Relaxed crystal structures

SrGe7N10 (Pc), relaxed in HSE06:
{"group": "Pc", "cell": {"a": 7.21, "b": 7.115, "c": 10.16, "beta": 105.48}, "sites": [["Sr", "2a", -0.0009, 0.0233, 0.0003], ["Ge", "2a", 0.0628, 0.3733, 0.3228], ["Ge", "2a", 0.2488, 0.3659, 0.6416], ["Ge", "2a", 0.37, 0.0284, 0.308], ["Ge", "2a", 0.4286, 0.37, 0.946], ["Ge", "2a", 0.5641, 0.0276, 0.6173], ["Ge", "2a", 0.6171, 0.3785, 0.2507], ["Ge", "2a", 0.8028, 0.3938, 0.5599], ["N", "2a", 0.0276, 0.3745, 0.5012], ["N", "2a", 0.1448, 0.1419, 0.2947], ["N", "2a", 0.2084, 0.4166, 0.8099], ["N", "2a", 0.3425, 0.1279, 0.6556], ["N", "2a", 0.4171, 0.4617, 0.1109], ["N", "2a", 0.4571, 0.1161, 0.9626], ["N", "2a", 0.5945, 0.1262, 0.2713], ["N", "2a", 0.6296, 0.4995, 0.91], ["N", "2a", 0.7703, 0.156, 0.6078], ["N", "2a", 0.8342, 0.4187, 0.1925]]}

Zn3TiGe2N6 (Pna21), relaxed in HSE06:
{"group": "Pna2_1", "cell": {"a": 16.591, "b": 6.452, "c": 5.199}, "sites": [["Zn", "4a", 0.0275, 0.6251, -0.0021], ["Zn", "4a", 0.3616, 0.6166, 0], ["Zn", "4a", 0.6959, 0.6305, 0.0004], ["Ge", "4a", 0.0273, 0.1229, -0.0008], ["Ti", "4a", 0.3603, 0.1206, 0.0004], ["Ge", "4a", 0.6917, 0.1327, 0.0023], ["N", "4a", 0.0224, 0.1084, 0.3581], ["N", "4a", 0.356, 0.1028, 0.3665], ["N", "4a", 0.6886, 0.1198, 0.3589], ["N", "4a", 0.0293, 0.6446, 0.393], ["N", "4a", 0.3653, 0.633, 0.3947], ["N", "4a", 0.702, 0.6438, 0.3953]]}

HfGe2N4 (P4122), relaxed in HSE06:
{"group": "P4_122", "cell": {"a": 6.043, "c": 8.436}, "sites": [["Hf", "4a", 0, 0.2596, 0], ["Ge", "4b", 0.5, 0.2604, 0], ["Ge", "4c", 0.254, 0.254, 0.375], ["N", "8d", -0.0112, 0.2599, 0.2547], ["N", "8d", 0.5054, 0.2655, 0.2362]]}

La3Ti2Ge4N11 (P4bm), relaxed in HSE06:
{"group": "P4bm", "cell": {"a": 10.644, "c": 5.21}, "sites": [["La", "2a", 0, 0, 0], ["La", "4c", 0.6759, 0.1759, -0.0135], ["Ge", "8d", 0.2013, 0.0856, 0.5473], ["Ti", "4c", 0.1249, 0.6249, 0.0643], ["N", "8d", 0.2155, 0.0838, 0.1959], ["N", "8d", 0.0725, 0.183, 0.6818], ["N", "4c", 0.1633, 0.6633, 0.7105], ["N", "2b", 0.5, 0, 0.0829]]}

Th2Ge2NbN7 (P-421m), relaxed in HSE06:
{"group": "P-42_1m", "cell": {"a": 8.074, "c": 5.273}, "sites": [["Th", "4e", 0.3362, 0.1638, 0.5098], ["Nb", "2a", 0, 0, 0], ["Ge", "4e", 0.1393, 0.3607, 0.9568], ["N", "2c", 0.5, 0, 0.2065], ["N", "4e", 0.1399, 0.3601, 0.2986], ["N", "8f", 0.0867, 0.1674, 0.7793]]}

ThZrGe2NbN7 (Cmm2), relaxed in HSE06:
{"group": "Cmm2", "cell": {"a": 10.898, "b": 11.62, "c": 5.191}, "sites": [["Th", "4e", 0, 0.1555, 0.51], ["Zr", "4d", 0.3492, 0, 0.4368], ["Nb", "4c", 0.25, 0.25, 0.0065], ["Ge", "4e", 0, 0.3666, 0.9326], ["Ge", "4d", 0.1481, 0, 0.0316], ["N", "2a", 0, 0, 0.1912], ["N", "2b", 0, 0.5, 0.7439], ["N", "4e", 0, 0.3801, 0.2823], ["N", "4d", 0.146, 0, 0.6847], ["N", "8f", 0.121, 0.2807, 0.7766], ["N", "8f", 0.2245, 0.1165, 0.2215]]}

LaThGe2MoN7 (Cmm2), relaxed in HSE06:
{"group": "Cmm2", "cell": {"a": 11.379, "b": 11.5, "c": 5.318}, "sites": [["La", "4e", 0, 0.1597, 0.51], ["Th", "4d", 0.3388, 0, 0.4905], ["Mo", "4c", 0.25, 0.25, 0.006], ["Ge", "4e", 0, 0.3631, 0.9749], ["Ge", "4d", 0.1399, 0, 0.0304], ["N", "2a", 0, 0, 0.1866], ["N", "2b", 0, 0.5, 0.8024], ["N", "4e", 0, 0.368, 0.3122], ["N", "4d", 0.151, 0, 0.6956], ["N", "8f", 0.125, 0.2891, 0.8072], ["N", "8f", 0.215, 0.1235, 0.2056]]}

Th4TiGe4MoN14 (P-4), relaxed in HSE06:
{"group": "P-4", "cell": {"a": 8.033, "c": 5.269}, "sites": [["Th", "4h", 0.3224, 0.1496, 0.5088], ["Ti", "1a", 0, 0, 0], ["Mo", "1c", 0.5, 0.5, 0], ["Ge", "4h", 0.1357, 0.3547, 0.9619], ["N", "2g", 0, 0.5, 0.7995], ["N", "4h", 0.1328, 0.3519, 0.3036], ["N", "4h", 0.0782, 0.1671, 0.7769], ["N", "4h", 0.341, 0.4015, 0.7996]]}

Th4TiGe4MoN14 (Cm), relaxed in HSE06:
{"group": "Cm", "cell": {"a": 11.384, "b": 11.263, "c": 5.292, "beta": 90.6}, "sites": [["Th", "4b", 0, 0.1693, 0.51], ["Th", "2a", 0.3585, 0, 0.498], ["Th", "2a", 0.6758, 0, 0.4824], ["Ge", "4b", 0.261, 0.2519, -0.0165], ["Ge", "4b", 0.0112, 0.3568, 0.9598], ["Mo", "2a", 0.1552, 0, 0.046], ["Ti", "2a", 0.8666, 0, 0.0318], ["N", "2a", 0.0117, 0, 0.2098], ["N", "2a", 0.0194, 0.5, 0.8001], ["N", "4b", 0.0074, 0.3619, 0.3029], ["N", "2a", 0.1526, 0, 0.7058], ["N", "2a", 0.8701, 0, 0.6797], ["N", "4b", 0.1304, 0.2785, 0.7911], ["N", "4b", 0.8825, 0.2931, 0.781], ["N", "4b", 0.2303, 0.1239, 0.2015], ["N", "4b", 0.7961, 0.1266, 0.2026]]}

Th4TiGe4MoN14 (P1), relaxed in HSE06:
{"group": "P1", "cell": {"a": 8.034, "b": 8.045, "c": 5.257, "alpha": 90.58, "beta": 89.45, "gamma": 90.51}, "sites": [["Th", "1a", 0.34, 0.16, 0.51], ["Th", "1a", 0.6469, 0.8293, 0.533], ["Th", "1a", 0.152, 0.6827, 0.506], ["Th", "1a", 0.802, 0.3497, 0.4978], ["Ti", "1a", -0.0074, 0.0037, 0.0212], ["Ge", "1a", 0.4891, 0.5049, 0.0267], ["Mo", "1a", 0.1308, 0.3627, 0.9612], ["Ge", "1a", 0.8377, 0.6495, 0.9764], ["Ge", "1a", 0.3518, 0.8572, 0.0581], ["Ge", "1a", 0.6302, 0.1483, 0.0492], ["N", "1a", 0.5033, -0.0069, 0.2127], ["N", "1a", -0.0171, 0.5047, 0.8111], ["N", "1a", 0.1329, 0.3723, 0.3023], ["N", "1a", 0.8415, 0.6382, 0.3188], ["N", "1a", 0.353, 0.8616, 0.7133], ["N", "1a", 0.6163, 0.1493, 0.7053], ["N", "1a", 0.0967, 0.1625, 0.7967], ["N", "1a", 0.8984, 0.8398, 0.8041], ["N", "1a", 0.1588, 0.92, 0.2382], ["N", "1a", 0.832, 0.1188, 0.2087], ["N", "1a", 0.3265, 0.4234, 0.8032], ["N", "1a", 0.6484, 0.5817, 0.8042], ["N", "1a", 0.4002, 0.6645, 0.233], ["N", "1a", 0.5575, 0.3366, 0.2307]]}
